Relaxed crystal structures

YIn3 (Pm-3m), relaxed in r2SCAN:
{"group": "Pm-3m", "cell": {"a": 4.614}, "sites": [["Y", "1a", 0, 0, 0], ["In", "3c", 0, 0.5, 0.5]]}

CaIn3 (Pm-3m), relaxed in r2SCAN:
{"group": "Pm-3m", "cell": {"a": 4.682}, "sites": [["Ca", "1a", 0, 0, 0], ["In", "3c", 0, 0.5, 0.5]]}

ZrIn3 (Pm-3m), relaxed in r2SCAN:
{"group": "Pm-3m", "cell": {"a": 4.476}, "sites": [["Zr", "1a", 0, 0, 0], ["In", "3c", 0, 0.5, 0.5]]}

PaIn3 (Pm-3m), relaxed in r2SCAN:
{"group": "Pm-3m", "cell": {"a": 4.644}, "sites": [["Pa", "1a", 0, 0, 0], ["In", "3c", 0, 0.5, 0.5]]}

AcIn3 (Pm-3m), relaxed in r2SCAN:
{"group": "Pm-3m", "cell": {"a": 4.907}, "sites": [["Ac", "1a", 0, 0, 0], ["In", "3c", 0, 0.5, 0.5]]}
